Relaxed structures: P4/nmm PrOBr(001) on Fd-3m Ge(110)

4 cells of PrOBr(001) on 3 of Ge(110), with [110] along [001]; the film is strained by +3.4% and −2.5% in the plane and −0.2% along its normal. The learned potential PET-MAD placed the film on the substrate, for up to three pairs of terminations. DFT then relaxed up to 6 Å on each side of the interface, with the rest of the substrate held and the rest of the film rigid, and the same atoms of each slab alone.

The interface (24 Br, 66 Ge, 6 H, 24 O and 24 Pr atoms), relaxed in r2SCAN+rVV10:
144
Lattice="0 5.658 0 -12.0024 0 0 0 0 60.48" pbc="T T F"
H -11.991 1.942 7.928
H -7.991 1.942 7.928
H -3.99 1.942 7.928
H -10.001 5.136 7.924
H -6 5.136 7.924
H -1.999 5.136 7.924
Ge -11.999 2.852 9.17
Ge -7.998 2.852 9.17
Ge -3.997 2.852 9.17
Ge -9.998 4.229 9.169
Ge -5.997 4.229 9.169
Ge -1.997 4.229 9.169
Ge -9.998 0.001 11.141
Ge -5.998 0.001 11.141
Ge -1.997 0.001 11.141
Ge -11.998 1.418 11.14
Ge -7.998 1.418 11.14
Ge -3.997 1.418 11.14
Ge -12.001 2.829 13.143
Ge -8 2.829 13.143
Ge -3.999 2.829 13.143
Ge -9.999 4.246 13.143
Ge -5.999 4.246 13.143
Ge -1.998 4.246 13.143
Ge -10.002 0 15.144
Ge -6.001 0 15.144
Ge -2 0 15.144
Ge -8.002 1.415 15.144
Ge -4.001 1.415 15.144
Ge 0 1.415 15.144
Ge -8.002 2.829 17.144
Ge -4.001 2.829 17.144
Ge 0 2.829 17.144
Ge -10.002 4.244 17.144
Ge -6.001 4.244 17.144
Ge -2 4.244 17.144
Ge -10.002 0 19.145
Ge -6.001 0 19.145
Ge -2 0 19.145
Ge -8.002 1.415 19.145
Ge -4.001 1.415 19.145
Ge 0 1.415 19.145
Ge -8.002 2.829 21.145
Ge -4.001 2.829 21.145
Ge 0 2.829 21.145
Ge -10.002 4.244 21.145
Ge -6.001 4.244 21.145
Ge -2 4.244 21.145
Ge -10.002 0 23.145
Ge -6.001 0 23.145
Ge -2 0 23.145
Ge -8.002 1.415 23.145
Ge -4.001 1.415 23.145
Ge 0 1.415 23.145
Ge -4.005 2.843 25.128
Ge -6.03 4.23 25.124
Ge -1.978 4.227 25.131
Ge -11.972 2.825 25.166
Ge -8.033 2.821 25.16
Ge -9.994 4.301 25.191
Ge -6.079 0.017 27.122
Ge -3.998 1.319 27.085
Ge -1.967 5.603 27.14
Ge -11.984 1.421 27.215
Ge -8.011 1.536 27.253
Ge -9.994 5.632 27.293
Ge -3.922 3.136 28.675
Ge -6.229 3.83 28.734
Ge -0.009 3.323 28.761
Ge -2.064 4.562 29.423
Ge -9.923 4.379 29.46
Ge -8.124 2.55 29.569
Br -3.876 2.188 32.15
Br -6.858 5.04 32.179
Br -10.102 2.164 32.306
Br -0.849 5.049 32.401
Pr -6.926 2.196 33.769
Pr -9.956 5.024 33.822
Pr -3.917 5.029 33.814
Pr -0.914 2.198 33.879
O -8.418 0.784 34.959
O -5.428 0.79 34.962
O -2.444 0.785 35.015
O -8.418 3.608 34.956
O -5.428 3.607 34.959
O -2.444 3.614 35.011
O -11.422 0.78 35.056
O -11.422 3.614 35.05
Pr -6.928 5.026 36.137
Pr -9.905 2.197 36.181
Pr -3.943 2.2 36.178
Pr -0.934 5.027 36.204
Br -6.928 2.198 37.67
Br -0.927 2.198 37.67
Br -9.929 5.027 37.67
Br -3.927 5.027 37.67
Br -9.928 2.196 39.674
Br -3.927 2.196 39.674
Br -6.927 5.025 39.674
Br -0.926 5.025 39.674
Pr -6.929 2.197 41.17
Pr -0.928 2.197 41.17
Pr -9.93 5.026 41.17
Pr -3.928 5.026 41.17
O -11.429 0.783 42.349
O -8.431 0.784 42.347
O -5.428 0.783 42.349
O -2.43 0.784 42.347
O -11.432 3.613 42.347
O -8.428 3.612 42.349
O -5.431 3.613 42.347
O -2.427 3.612 42.349
Pr -9.929 2.2 43.525
Pr -3.928 2.2 43.525
Pr -6.928 5.029 43.525
Pr -0.927 5.029 43.525
Br -6.928 2.198 45.021
Br -0.927 2.198 45.021
Br -9.929 5.027 45.021
Br -3.927 5.027 45.021
Br -9.928 2.196 47.026
Br -3.927 2.196 47.026
Br -6.927 5.025 47.026
Br -0.926 5.025 47.026
Pr -6.932 2.199 48.535
Pr -0.931 2.199 48.535
Pr -9.933 5.028 48.535
Pr -3.932 5.028 48.535
O -11.425 0.782 49.745
O -8.429 0.784 49.744
O -5.424 0.782 49.745
O -2.428 0.784 49.744
O -11.43 3.613 49.744
O -8.425 3.611 49.745
O -5.429 3.613 49.744
O -2.424 3.611 49.745
Pr -9.928 2.197 50.949
Pr -3.927 2.197 50.949
Pr -6.928 5.026 50.949
Pr -0.926 5.026 50.949
Br -6.929 2.196 52.554
Br -0.928 2.196 52.554
Br -9.93 5.024 52.554
Br -3.928 5.024 52.554

The strained slab of P4/nmm PrOBr(001) alone (24 Br, 24 O and 24 Pr atoms), relaxed in r2SCAN+rVV10:
72
Lattice="0 5.658 0 -12.0024 0 0 0 0 33.6" pbc="T T F"
Br -9.934 2.206 6.665
Br -3.933 2.206 6.665
Br -6.933 5.035 6.665
Br -0.932 5.035 6.665
Pr -6.933 2.207 8.266
Pr -0.932 2.207 8.266
Pr -9.933 5.036 8.266
Pr -3.932 5.036 8.266
O -11.434 0.792 9.442
O -8.433 0.792 9.442
O -5.433 0.792 9.442
O -2.432 0.792 9.442
O -11.434 3.621 9.442
O -8.433 3.621 9.442
O -5.433 3.621 9.442
O -2.432 3.621 9.442
Pr -9.934 2.207 10.623
Pr -3.932 2.207 10.623
Pr -6.933 5.036 10.623
Pr -0.932 5.036 10.623
Br -6.933 2.206 12.122
Br -0.932 2.206 12.122
Br -9.934 5.035 12.122
Br -3.932 5.035 12.122
Br -9.933 2.204 14.126
Br -3.932 2.204 14.126
Br -6.932 5.033 14.126
Br -0.931 5.033 14.126
Pr -6.934 2.205 15.622
Pr -0.933 2.205 15.622
Pr -9.934 5.034 15.622
Pr -3.933 5.034 15.622
O -11.434 0.791 16.801
O -8.437 0.792 16.799
O -5.433 0.791 16.801
O -2.435 0.792 16.799
O -11.437 3.621 16.799
O -8.434 3.62 16.801
O -5.436 3.621 16.799
O -2.432 3.62 16.801
Pr -9.934 2.208 17.977
Pr -3.933 2.208 17.977
Pr -6.934 5.037 17.977
Pr -0.932 5.037 17.977
Br -6.933 2.206 19.473
Br -0.932 2.206 19.473
Br -9.934 5.035 19.473
Br -3.932 5.035 19.473
Br -9.933 2.204 21.478
Br -3.932 2.204 21.478
Br -6.932 5.033 21.478
Br -0.931 5.033 21.478
Pr -6.937 2.207 22.986
Pr -0.936 2.207 22.986
Pr -9.938 5.036 22.986
Pr -3.937 5.036 22.986
O -11.43 0.79 24.197
O -8.434 0.792 24.195
O -5.429 0.79 24.197
O -2.433 0.792 24.195
O -11.435 3.621 24.195
O -8.43 3.619 24.197
O -5.434 3.621 24.195
O -2.429 3.619 24.197
Pr -9.933 2.205 25.4
Pr -3.932 2.205 25.4
Pr -6.933 5.034 25.4
Pr -0.931 5.034 25.4
Br -6.934 2.204 27.006
Br -0.933 2.204 27.006
Br -9.935 5.033 27.006
Br -3.933 5.033 27.006
